Relaxed structures: P63/mmc Re(0001) on P42/mnm GeO2(100)

10 cells of Re(0001) on 5 of GeO2(100), with [14-50] along [012]; the film is strained by −0.5% and −3.0% in the plane and +1.0% along its normal. The learned potential PET-MAD placed the film on the substrate, for up to three pairs of terminations. DFT then relaxed up to 6 Å on each side of the interface, with the rest of the substrate held and the rest of the film rigid, and the same atoms of each slab alone.

The interface (Ge40O80Re60), relaxed in r2SCAN+rVV10:
180
Lattice="-5.7505 4.3996 0 -2.8753 -8.7991 0 0 0 43.2" pbc="T T F"
O -2.876 -7.196 6.545
O -5.751 -2.797 6.545
O -2.876 -2.797 6.545
O -5.751 1.603 6.545
O -2.876 1.603 6.545
Ge -4.314 -6.675 7.517
Ge -7.189 -2.275 7.517
Ge -4.314 -2.275 7.517
Ge -1.438 -2.275 7.517
Ge -4.314 2.125 7.517
O -5.75 -5.596 8.288
O -2.875 -5.596 8.288
O -5.75 -1.196 8.288
O -2.875 -1.196 8.288
O -5.75 3.203 8.288
O -7.188 -3.476 8.902
O -4.313 -3.476 8.902
O -1.438 -3.476 8.902
O -4.313 0.923 8.902
O -1.438 0.923 8.902
Ge -2.875 -8.797 9.716
Ge -5.75 -4.397 9.716
Ge -2.875 -4.397 9.716
Ge -5.75 0.002 9.716
Ge -2.875 0.002 9.716
O -7.188 -5.254 10.56
O -4.312 -5.254 10.56
O -7.188 -0.855 10.56
O -4.312 -0.855 10.56
O -1.437 -0.855 10.56
O -2.875 -7.454 11.067
O -5.751 -3.055 11.067
O -2.875 -3.055 11.067
O -5.751 1.345 11.067
O -2.875 1.345 11.067
Ge -4.313 -6.599 11.918
Ge -7.188 -2.2 11.918
Ge -4.313 -2.2 11.918
Ge -1.438 -2.2 11.918
Ge -4.313 2.2 11.918
O -5.75 -5.744 12.774
O -2.875 -5.744 12.774
O -5.75 -1.344 12.774
O -2.875 -1.344 12.774
O -5.75 3.055 12.774
O -7.188 -3.544 13.263
O -4.313 -3.544 13.263
O -1.438 -3.544 13.263
O -4.313 0.856 13.263
O -1.438 0.856 13.263
Ge -5.75 -4.4 14.118
Ge -2.875 -4.4 14.118
Ge -5.75 0 14.118
Ge -2.875 0 14.118
Ge 0 0 14.118
O -7.188 -5.255 14.974
O -4.313 -5.255 14.974
O -7.188 -0.856 14.974
O -4.313 -0.856 14.974
O -1.438 -0.856 14.974
O -2.875 -7.455 15.462
O -5.75 -3.055 15.462
O -2.875 -3.055 15.462
O -5.75 1.344 15.462
O -2.875 1.344 15.462
Ge -4.313 -6.599 16.318
Ge -7.188 -2.2 16.318
Ge -4.313 -2.2 16.318
Ge -1.438 -2.2 16.318
Ge -4.313 2.2 16.318
O -5.75 -5.744 17.174
O -2.875 -5.744 17.174
O -5.75 -1.344 17.174
O -2.875 -1.344 17.174
O -5.75 3.055 17.174
O -7.188 -3.544 17.662
O -4.313 -3.544 17.662
O -1.438 -3.544 17.662
O -4.313 0.856 17.662
O -1.438 0.856 17.662
Ge -5.75 -4.4 18.518
Ge -2.875 -4.4 18.518
Ge -5.75 0 18.518
Ge -2.875 0 18.518
Ge 0 0 18.518
O -7.199 -5.256 19.353
O -4.296 -5.262 19.36
O -7.184 -0.851 19.385
O -4.314 -0.853 19.391
O -1.441 -0.844 19.386
O -2.881 1.33 19.818
O -5.776 1.355 19.849
O -2.85 -7.463 19.863
O -5.748 -3.06 19.882
O -2.863 -3.038 19.881
Ge -4.294 -6.641 20.673
Ge -7.174 -2.191 20.736
Ge -4.288 -2.195 20.75
Ge -4.345 2.186 20.651
Ge -1.451 -2.163 20.764
O -5.754 -5.762 21.408
O -2.856 -5.769 21.607
O -5.725 -1.36 21.614
O -5.768 3.079 21.586
O -2.878 -1.353 21.694
O -4.312 -3.64 21.996
O -4.312 0.9 22.035
O -1.387 -3.558 22.08
O -7.182 -3.529 22.108
O -1.454 0.92 22.077
Ge -5.775 -4.544 22.715
Ge -5.696 0.035 22.9
Ge -2.887 -4.421 22.96
Ge -2.858 0.235 23.027
Ge -5.7 4.354 23.048
O -7.052 -5.475 23.604
O -4.523 -5.317 23.793
O -4.31 -2.469 24.15
O -7.052 -1.856 24.166
O -1.316 -1.985 24.432
Re -5.421 -1.221 25.29
Re -2.228 -4.903 25.468
Re -4.802 -3.938 25.509
Re -0.806 -0.336 25.546
Re -3.393 0.511 25.565
Re -4.324 -6.511 25.679
Re -6.882 -5.678 25.667
Re -7.431 -3.033 25.74
Re -2.93 -2.198 25.66
Re -5.992 1.312 25.683
Re -3.305 -3.689 27.746
Re -3.913 -1.011 27.73
Re -6.491 -0.173 27.733
Re -1.886 0.716 27.748
Re -2.75 -6.307 27.797
Re -5.344 -5.43 27.794
Re -7.938 -4.59 27.83
Re -5.883 -2.792 27.774
Re -1.29 -1.922 27.811
Re -4.452 1.602 27.816
Re -4.291 -6.61 30.076
Re -6.877 -5.726 30.098
Re -2.273 -4.842 30.096
Re -4.859 -3.964 30.095
Re -7.442 -3.078 30.051
Re -2.851 -2.202 30.053
Re -5.43 -1.32 30.116
Re -0.837 -0.441 30.106
Re -3.419 0.428 30.077
Re -6.016 1.302 30.05
Re -2.754 -6.33 32.29
Re -5.341 -5.45 32.29
Re -7.929 -4.57 32.29
Re -3.329 -3.69 32.29
Re -5.916 -2.81 32.29
Re -1.316 -1.93 32.29
Re -3.904 -1.05 32.29
Re -6.492 -0.17 32.29
Re -1.891 0.71 32.29
Re -4.479 1.59 32.29
Re -4.286 -6.614 34.556
Re -6.874 -5.734 34.556
Re -2.273 -4.854 34.556
Re -4.861 -3.974 34.556
Re -7.449 -3.094 34.556
Re -2.848 -2.214 34.556
Re -5.436 -1.334 34.556
Re -0.836 -0.454 34.556
Re -3.423 0.426 34.556
Re -6.011 1.306 34.556
Re -2.751 -6.332 36.72
Re -5.338 -5.452 36.72
Re -7.926 -4.572 36.72
Re -3.326 -3.692 36.72
Re -5.914 -2.812 36.72
Re -1.313 -1.932 36.72
Re -3.901 -1.053 36.72
Re -6.489 -0.173 36.72
Re -1.888 0.707 36.72
Re -4.476 1.587 36.72

The strained slab of P63/mmc Re(0001) alone (Re60), relaxed in r2SCAN+rVV10:
60
Lattice="-5.7505 4.3996 0 -2.8753 -8.7991 0 0 0 25.6" pbc="T T F"
Re -4.248 -6.622 7.268
Re -6.836 -5.743 7.268
Re -2.235 -4.863 7.269
Re -4.823 -3.982 7.268
Re -7.411 -3.103 7.269
Re -2.81 -2.223 7.269
Re -5.398 -1.342 7.269
Re -0.798 -0.462 7.268
Re -3.385 0.417 7.268
Re -5.973 1.297 7.268
Re -2.712 -6.335 9.394
Re -5.3 -5.455 9.394
Re -7.887 -4.575 9.394
Re -3.287 -3.695 9.394
Re -5.875 -2.815 9.394
Re -1.274 -1.935 9.394
Re -3.862 -1.056 9.394
Re -6.45 -0.176 9.394
Re -1.849 0.704 9.394
Re -4.437 1.584 9.394
Re -4.253 -6.634 11.724
Re -6.841 -5.754 11.724
Re -2.24 -4.874 11.724
Re -4.828 -3.994 11.724
Re -7.416 -3.114 11.724
Re -2.815 -2.234 11.724
Re -5.403 -1.354 11.724
Re -0.803 -0.474 11.724
Re -3.39 0.406 11.724
Re -5.978 1.286 11.724
Re -2.725 -6.368 13.925
Re -5.313 -5.488 13.925
Re -7.901 -4.608 13.925
Re -3.3 -3.729 13.925
Re -5.888 -2.849 13.925
Re -1.288 -1.969 13.925
Re -3.875 -1.089 13.925
Re -6.463 -0.209 13.925
Re -1.863 0.671 13.925
Re -4.45 1.551 13.925
Re -4.258 -6.652 16.191
Re -2.245 -4.892 16.191
Re -4.832 -4.013 16.191
Re -7.42 -3.133 16.191
Re -2.82 -2.253 16.191
Re -5.408 -1.373 16.191
Re -0.807 -0.493 16.191
Re -3.395 0.387 16.191
Re -5.983 1.267 16.191
Re -3.97 3.027 16.191
Re -2.723 -6.371 18.355
Re -5.31 -5.491 18.355
Re -7.898 -4.611 18.355
Re -3.297 -3.731 18.355
Re -5.885 -2.851 18.355
Re -1.285 -1.971 18.355
Re -3.873 -1.091 18.355
Re -6.46 -0.211 18.355
Re -1.86 0.669 18.355
Re -4.448 1.549 18.355
